Relaxed structures from a DFT study of gaseous NbO2(OH); name: hydroxodioxoniobium

They can include metastable forms and fragments. An ion may have rearranged or come apart. Learned potentials proposed many of the starting structures.

The neutral form of NbO2(OH) (1 H, 1 Nb and 3 O atoms, singlet), relaxed in ωB97X-D3(BJ):
5
pbc="F F F"
Nb -0.654 -0.106 0.221
O -1.623 1.228 -0.229
O -0.262 0.014 1.881
O 0.8 -0.489 -0.987
H 1.739 -0.647 -0.887

The cation of NbO2(OH) (1 H, 1 Nb and 3 O atoms, charge +1, doublet), relaxed in ωB97X-D3(BJ):
5
pbc="F F F"
Nb -0.748 -0.208 0.153
O -1.161 1.322 -0.339
O -0.496 0.078 1.976
O 0.823 -0.728 -0.627
H 1.581 -0.463 -1.164

The anion of NbO2(OH) (1 H, 1 Nb and 3 O atoms, charge -1, doublet), relaxed in ωB97X-D3(BJ):
5
pbc="F F F"
Nb -0.613 -0.053 0.249
O -1.725 1.271 -0.038
O -0.024 -0.127 1.898
O 0.746 -0.382 -1.168
H 1.617 -0.71 -0.941
